Relaxed structures from a DFT study of the aqueous cleavage of the Si-Si bond of SiH(GeH3)2-SiH3 (a cluster model of SiGe) by F⁻; 3 further explicit waters

They can include metastable forms and fragments. Learned potentials proposed many of the starting structures.

The reactants' complex (1 F, 2 Ge, 16 H, 3 O and 2 Si atoms, charge -1, singlet), relaxed in B3LYP-D4 in a continuum of water:
24
pbc="F F F"
Ge -1.586 -0.008 -2.992
Si -1.797 -0.872 -0.772
Ge -1.492 0.93 0.771
Si -0.271 -2.618 -0.431
F 2.701 0.625 1.29
O 1.81 2.83 2.326
O 1.4 -1.106 2.714
O 2.153 0.781 -1.24
H -0.213 0.672 -3.169
H -1.709 -1.127 -4.048
H -2.68 1.044 -3.276
H -3.174 -1.418 -0.602
H -2.727 1.856 0.756
H -1.291 0.428 2.218
H -0.263 1.768 0.371
H -0.481 -3.676 -1.457
H -0.455 -3.232 0.911
H 1.125 -2.128 -0.545
H 2.158 1.985 1.924
H 0.888 2.871 2.031
H 0.469 -0.854 2.633
H 1.89 -0.441 2.152
H 1.206 0.973 -1.301
H 2.34 0.717 -0.261

The products' complex (1 F, 2 Ge, 16 H, 3 O and 2 Si atoms, charge -1, singlet), relaxed in B3LYP-D4 in a continuum of water:
24
pbc="F F F"
Ge 2.201 -1.062 -1.232
Si -0.322 -0.733 -1.536
Ge -0.047 1.658 -1.493
Si 1.699 -0.172 2.784
F -2.078 -0.549 -1.773
O -2.11 -0.146 1.829
O -0.704 -1.609 -0.124
O -3.557 1.141 -0.25
H 2.985 -0.756 -2.555
H 2.974 -0.183 -0.187
H 2.714 -2.502 -0.87
H -0.231 -1.441 -2.846
H 0.146 2.16 -0.041
H 1.232 2.089 -2.256
H -1.214 2.494 -2.085
H 3.171 -0.077 2.94
H 1.206 0.969 1.98
H 1.065 -0.144 4.126
H -2.671 0.394 1.234
H -1.6 -0.702 1.201
H 0.063 -1.967 0.346
H -3.061 0.559 -0.868
H -3.22 2.031 -0.436
H 1.358 -1.449 2.112

An intermediate (1 F, 2 Ge, 16 H, 3 O and 2 Si atoms, charge -1, singlet), relaxed in B3LYP-D4 in a continuum of water:
24
pbc="F F F"
Ge 3.332 -1.28 -0.016
Si 0.846 -0.941 0.381
Ge 0.293 -2.267 -1.531
Si 1.091 1.364 0.063
F -1.015 -0.752 0.81
O -3.218 2.568 0.679
O -2.746 0.361 -0.902
O -1.834 1.088 2.672
H 3.888 -1.049 -1.461
H 3.83 -2.73 0.309
H 4.294 -0.4 0.854
H 0.982 -1.553 1.73
H -1.222 -2.472 -1.776
H 0.929 -3.677 -1.442
H 0.874 -1.614 -2.809
H 1.896 1.954 1.171
H -0.167 2.156 -0.031
H 1.854 1.601 -1.195
H -3.062 1.839 0.029
H -2.651 3.294 0.377
H -2.273 0.535 -1.729
H -2.087 -0.09 -0.324
H -2.327 1.683 2.066
H -1.508 0.382 2.076

An intermediate (1 F, 2 Ge, 16 H, 3 O and 2 Si atoms, charge -1, singlet), relaxed in B3LYP-D4 in a continuum of water:
24
pbc="F F F"
Ge -0.749 0.671 3.119
Si 0.595 1.785 1.492
Ge 2.164 0.457 0.271
Si -0.713 -2.783 -0.471
F 1.61 2.722 2.453
O -0.788 1.747 -2.463
O -0.002 -0.784 -3.113
O -1.035 0.604 0.038
H -0.773 -0.85 2.874
H -2.207 1.179 3.087
H -0.202 0.911 4.547
H -0.08 2.855 0.724
H 3.611 0.79 0.706
H 2.063 0.697 -1.249
H 1.929 -1.045 0.528
H -1.852 -3.774 -0.699
H -0.677 -2.873 1.05
H 0.44 -3.747 -0.743
H -1.625 1.943 -2.911
H -0.508 0.862 -2.811
H -0.249 -1.271 -2.276
H 0.968 -0.813 -3.127
H -1.015 1.068 -0.833
H -0.904 -0.351 -0.193
